Relaxed surfaces of Cs4Ni2Te5S (P1)

Miller indices refer to the conventional cell with roughly a = 7.1 Å, b = 8.5 Å, c = 7.6 Å, alpha = 89.0°, beta = 104.5°, gamma = 78.0°. A slab's termination, or an adsorbate's site, needn't be the most stable one. Unless it was free, the lattice is the bulk crystal's, which may come from another functional.

A (10-1) slab (8 Cs, 4 Ni, 2 S and 10 Te atoms), relaxed in r2SCAN+rVV10 with the first 4 atoms held:
24
Lattice="8.4611 0 0 -1.8681 8.7846 0 0 0 27.9647" pbc="T T F"
Cs 8.16 0.538 12.855
Cs 6.468 4.946 13.945
Cs 3.879 1.155 14.02
Cs 2.035 5.768 14.812
Cs 2.498 5.498 8.473
Cs 1.538 0.865 9.091
Te 6.332 6.074 10.239
S 7.629 2.86 10.293
Te 5.129 2.663 10.554
Ni -0.041 4.769 10.868
Ni 4.277 4.872 11.101
Te 0.654 7.052 11.514
Te 2.118 3.594 11.643
Te 3.524 7.171 11.566
S -0.828 7.878 15.889
Te -0.265 2.346 16.152
Te 5.121 7.648 16.344
Ni 1.806 0.938 16.746
Ni 6.088 1.086 16.802
Te 5.306 3.314 17.442
Te 2.132 8.573 17.512
Te 2.475 3.132 17.652
Cs -0.266 5.69 18.36
Cs 7.967 0.817 19.444

A (010) slab (16 Cs, 8 Ni, 4 S and 20 Te atoms), relaxed in r2SCAN+rVV10 with the first 22 atoms held:
48
Lattice="7.605 0 0 3.9006 13.9546 0 0 0 32.7118" pbc="T T F"
Te 5.816 0.461 13.63
Te 7.766 7.438 13.63
Ni 1.949 5.801 13.982
Ni 3.899 12.778 13.982
Te 3.702 4.2 14.49
Te 5.652 11.177 14.49
Cs 7.314 3.492 15.676
Cs 9.265 10.47 15.676
Te 9.339 6.617 16.356
Te 11.289 13.595 16.356
Cs 3.388 0.471 16.582
Cs 5.338 7.448 16.582
S 3.943 3.953 16.999
S 5.893 10.93 16.999
Ni 2.192 4.714 18.004
Ni 4.143 11.691 18.004
Te 7.836 5.821 19.013
Te 9.786 12.798 19.013
Cs 6.151 2.507 19.591
Cs 8.102 9.484 19.591
Te 2.341 2.818 19.732
Te 4.291 9.795 19.732
Te 0.041 0.054 7.51
Cs 2.714 2.657 8.54
Cs 4.285 9.557 8.532
S 5.634 12.896 8.833
S 3.694 6.069 8.854
Ni 3.889 13.479 9.947
Ni 2.07 6.503 10.01
Te 5.874 1.025 10.798
Te 7.872 7.973 10.79
Cs 5.951 4.779 11.143
Cs 7.978 11.709 11.243
Te 2.102 4.774 11.713
Te 4.135 11.773 11.709
Cs 2.057 1.117 12.47
Cs 4.048 8.072 12.472
Cs 6.079 13.011 20.798
Cs 4.145 6.161 21.159
Te 7.874 5.292 21.837
Te 9.885 12.108 21.843
Ni 1.976 3.576 22.054
Ni 3.933 10.358 22.05
Te 3.577 1.969 23.058
Te 5.161 9.1 23.616
Cs 7.314 1.456 23.866
Cs 8.933 8.48 24.001
Te 2.419 4.008 24.477

A (10-1) slab (12 Cs, 6 Ni, 3 S and 15 Te atoms), relaxed in r2SCAN+rVV10 with the first 15 atoms held:
36
Lattice="8.4611 0 0 -1.8681 8.7846 0 0 0 33.7944" pbc="T T F"
Cs 6.468 4.946 13.945
Cs 3.879 1.155 14.02
Cs 2.035 5.768 14.812
S -0.862 7.722 16.028
Te -0.328 2.192 16.171
Te 5.111 7.544 16.468
Ni 1.764 0.83 16.734
Ni 6.057 0.963 16.899
Te 5.275 3.248 17.31
Te 2.433 3.114 17.386
Te 2.061 8.473 17.517
Cs -0.357 5.421 18.685
Cs -0.182 1.044 19.775
Cs 3.822 6.038 19.849
Cs 3.847 1.867 20.641
Cs 2.466 5.473 8.488
Cs 1.459 0.853 9.122
Te 6.313 6.042 10.239
S 7.6 2.823 10.436
Te 5.093 2.642 10.582
Ni -0.064 4.756 10.908
Ni 4.252 4.856 11.114
Te 0.642 7.047 11.516
Te 3.511 7.163 11.556
Te 2.096 3.582 11.671
Cs 8.151 0.443 12.96
S 0.976 3.98 21.724
Te -0.328 7.235 21.981
Te 6.924 3.753 22.163
Ni 1.741 5.828 22.574
Ni 6.024 5.974 22.631
Te 3.935 4.675 23.334
Te 5.242 8.2 23.274
Te 2.411 8.019 23.485
Cs 1.536 1.792 24.191
Cs -0.55 5.687 25.268

A (1-10) slab (12 Cs, 6 Ni, 3 S and 15 Te atoms), relaxed in r2SCAN+rVV10 with the first 15 atoms held:
36
Lattice="7.605 0 0 -1.8878 12.2953 0 0 0 30.106" pbc="T T F"
Cs 3.351 4.615 12.231
Te -0.261 3.299 12.648
Te 1.922 10.307 12.824
Cs -0.575 7.476 13.56
Te 5.921 0.735 14.28
Te 3.425 7.947 14.281
Ni 3.884 10.465 14.313
Cs 2.126 0.874 14.592
S 5.635 10.366 15.57
Te 1.853 5.523 15.774
Cs 5.709 4.052 16.13
Ni 3.641 6.981 16.598
Cs 1.401 9.832 16.865
Te 5.393 8.515 17.282
Te 1.86 3.228 17.458
Te 4.274 5.746 8.061
Cs 1.514 2.88 8.929
Te 5.594 7.73 9.426
Te 5.417 2.753 9.593
Ni 5.959 5.216 9.739
Cs 1.774 8.029 9.745
S 0.052 5.191 11.033
Te 3.747 0.338 11.125
Cs 5.563 11.249 11.289
Ni 5.568 1.789 11.938
Cs 7.315 0.118 18.321
Te 3.625 0.936 18.443
Ni 3.874 3.391 18.873
Te 3.995 5.952 18.922
Cs 0.204 6.207 19.38
S 5.437 3.244 20.349
Ni 1.774 11.897 20.438
Te 0.422 9.955 20.715
Cs 4.23 9.2 21.025
Cs 1.533 2.189 21.447
Te 5.267 1.002 21.534

A (011) slab (12 Cs, 6 Ni, 3 S and 15 Te atoms), relaxed in r2SCAN+rVV10 with the first 16 atoms held:
36
Lattice="7.2447 0 0 -4.1634 10.5424 0 0 0 32.8737" pbc="T T F"
Te 5.534 0.796 13.337
Cs -1.058 7.59 13.863
Te 0.087 3.852 14.129
Te 2.542 8.5 14.063
Ni -0.001 0.122 15.119
S 0.26 2.097 15.948
Te 3.119 6.442 15.942
Cs 3.763 2.674 15.996
Te -2.379 9.74 16.718
Cs -0.204 5.254 17.722
Ni 4.215 7.537 17.84
Cs 1.25 9.607 17.853
Te 3.486 5.428 19.01
Cs 1.058 1.68 19.536
Te 4.658 2.59 19.736
Te -1.96 8.484 19.802
Cs 1.021 2.998 8.243
Te -2.249 8.193 8.217
Te 4.661 4.314 8.441
Ni -1.768 6.22 9.707
Cs 1.612 8.56 10.089
Te 5.026 2.069 10.184
S -1.843 8.19 10.604
Te -0.136 5.067 11.172
Ni -1.015 2.916 12.169
Cs 1.887 0.751 12.255
Cs 3.429 5.065 12.298
Ni 5.234 4.743 20.766
Te 5.289 0.438 21.527
S -1.674 6.708 21.559
Cs 1.93 7.251 21.883
Te -0.287 3.86 22.417
Ni 6.55 1.557 23.196
Cs 3.368 3.149 23.497
Cs -1.459 9.247 23.854
Te 2.227 10.218 24.675
